Relaxed structures from a DFT study of anatase TiO2 with 1 Al for Ti and 1 Sb for Ti in 8 formula units; lowest arrangement found, stress-free

They can include metastable forms, forms that only their symmetry keeps from distorting, and reference structures, such as a clean host or a free molecule. Many lattices were held, and may come from another functional. Learned potentials proposed many of the starting structures, and made any amorphous part.

A crystal, started in the anatase structure (AlTi6SbO16), loosely relaxed in PBEsol with the lattice free:
{"group": "Cm", "cell": {"a": 7.579, "b": 7.551, "c": 9.573, "beta": 90.17}, "sites": [["Al", "2a", 0.4985, 0, 0.5042], ["O", "2a", 0.0013, 0, 0.7086], ["O", "2a", 0.0017, 0, 0.2948], ["O", "2a", 0.2495, 0.5, 0.4618], ["O", "2a", 0.2497, 0.5, 0.0452], ["O", "2a", 0.2501, 0, 0.4585], ["O", "2a", 0.2516, 0, 0.0431], ["O", "2a", 0.495, 0, 0.3023], ["O", "2a", 0.4971, 0, 0.7043], ["O", "4b", 0, 0.2509, 0.9553], ["O", "4b", 0.0002, 0.2522, 0.5423], ["O", "4b", 0.2483, 0.2462, 0.2054], ["O", "4b", 0.2495, 0.2518, 0.7906], ["Sb", "2a", 0.2459, 0.5, 0.2552], ["Ti", "2a", 0.0064, 0, 0.5087], ["Ti", "2a", 0.2481, 0, 0.2574], ["Ti", "4b", 0.2516, 0.2442, 0.9918], ["Ti", "4b", 0.4991, 0.2458, 0.7438]]}

A crystal, started in the anatase structure (AlTi6SbO16), loosely relaxed in PBEsol with the lattice free:
{"group": "P222", "cell": {"a": 5.344, "b": 5.347, "c": 9.59}, "sites": [["Al", "1g", 0, 0.5, 0.5], ["O", "2q", 0, 0, 0.2084], ["O", "2r", 0.5, 0, 0.2953], ["O", "2s", 0, 0.5, 0.2994], ["O", "2t", 0.5, 0.5, 0.2071], ["O", "4u", 0.2483, 0.2523, 0.5387], ["O", "4u", 0.2527, 0.2541, 0.954], ["Sb", "1a", 0, 0, 0], ["Ti", "1e", 0.5, 0.5, 0], ["Ti", "1f", 0.5, 0, 0.5], ["Ti", "4u", 0.2522, 0.2578, 0.7367]]}

A crystal, started in the anatase structure (AlTi6SbO16), relaxed in PBEsol with the lattice free:
{"group": "P-42m", "cell": {"a": 5.322, "c": 9.671}, "sites": [["Al", "1d", 0.5, 0.5, 0], ["O", "2g", 0, 0, 0.2069], ["O", "2h", 0.5, 0.5, 0.2019], ["O", "4m", 0, 0.5, 0.2953], ["O", "4n", 0.2509, 0.2509, 0.4572], ["O", "4n", 0.2556, 0.2556, 0.0453], ["Sb", "1a", 0, 0, 0], ["Ti", "2f", 0, 0.5, 0.5], ["Ti", "4n", 0.2576, 0.2576, 0.2522]]}

A crystal, started in the anatase structure (AlTi6SbO16), relaxed in r2SCAN+rVV10 with the lattice free:
{"group": "P-42m", "cell": {"a": 5.324, "c": 9.614}, "sites": [["Al", "1d", 0.5, 0.5, 0], ["O", "2g", 0, 0, 0.2068], ["O", "2h", 0.5, 0.5, 0.2014], ["O", "4m", 0, 0.5, 0.294], ["O", "4n", 0.251, 0.251, 0.4574], ["O", "4n", 0.2552, 0.2552, 0.0429], ["Sb", "1a", 0, 0, 0], ["Ti", "2f", 0, 0.5, 0.5], ["Ti", "4n", 0.2577, 0.2577, 0.2511]]}

A crystal, started in the anatase structure (AlTi6SbO16), relaxed in LDA with the lattice free:
{"group": "P-42m", "cell": {"a": 5.28, "c": 9.592}, "sites": [["Al", "1d", 0.5, 0.5, 0], ["O", "2g", 0, 0, 0.2074], ["O", "2h", 0.5, 0.5, 0.2021], ["O", "4m", 0, 0.5, 0.2951], ["O", "4n", 0.2509, 0.2509, 0.4576], ["O", "4n", 0.2558, 0.2558, 0.045], ["Sb", "1a", 0, 0, 0], ["Ti", "2f", 0, 0.5, 0.5], ["Ti", "4n", 0.2575, 0.2575, 0.2524]]}
